Relaxed crystal structures

Zr2BC (R-3m), relaxed in r2SCAN:
{"group": "R-3m", "cell": {"a": 3.363, "c": 17.001}, "sites": [["Zr", "6c", 0, 0, 0.2547], ["C", "3a", 0, 0, 0], ["B", "3b", 0, 0, 0.5]]}

Zr2CO (R-3m), relaxed in r2SCAN:
{"group": "R-3m", "cell": {"a": 3.281, "c": 16.289}, "sites": [["Zr", "6c", 0, 0, 0.2568], ["C", "3a", 0, 0, 0], ["O", "3b", 0, 0, 0.5]]}

Zr2CO (P4/mmm), relaxed in r2SCAN:
{"group": "P4/mmm", "cell": {"a": 3.286, "c": 4.63}, "sites": [["Zr", "1a", 0, 0, 0], ["Zr", "1d", 0.5, 0.5, 0.5], ["C", "1c", 0.5, 0.5, 0], ["O", "1b", 0, 0, 0.5]]}

Zr2CO (Fd-3m), relaxed in r2SCAN:
{"group": "Fd-3m", "origin": 2, "cell": {"a": 9.322}, "sites": [["Zr", "32e", 0.2432, 0.2432, 0.2432], ["C", "16c", 0, 0, 0], ["O", "16d", 0.5, 0.5, 0.5]]}

Zr2CN (I41/amd), relaxed in r2SCAN:
{"group": "I4_1/amd", "origin": 2, "cell": {"a": 4.643, "c": 9.328}, "sites": [["Zr", "8e", 0, 0.25, 0.1228], ["C", "4a", 0, 0.75, 0.125], ["N", "4b", 0, 0.25, 0.375]]}

Zr2CN (R-3m), relaxed in PBEsol:
{"group": "R-3m", "cell": {"a": 3.263, "c": 15.979}, "sites": [["Zr", "6c", 0, 0, 0.2506], ["C", "3a", 0, 0, 0], ["N", "3b", 0, 0, 0.5]]}

Zr2CN (Fd-3m), relaxed in r2SCAN:
{"group": "Fd-3m", "origin": 2, "cell": {"a": 9.302}, "sites": [["Zr", "32e", 0.2491, 0.2491, 0.2491], ["C", "16c", 0, 0, 0], ["N", "16d", 0.5, 0.5, 0.5]]}

Zr2CN (P4/mmm), relaxed in r2SCAN:
{"group": "P4/mmm", "cell": {"a": 3.289, "c": 4.642}, "sites": [["Zr", "1a", 0, 0, 0], ["Zr", "1d", 0.5, 0.5, 0.5], ["C", "1c", 0.5, 0.5, 0], ["N", "1b", 0, 0, 0.5]]}
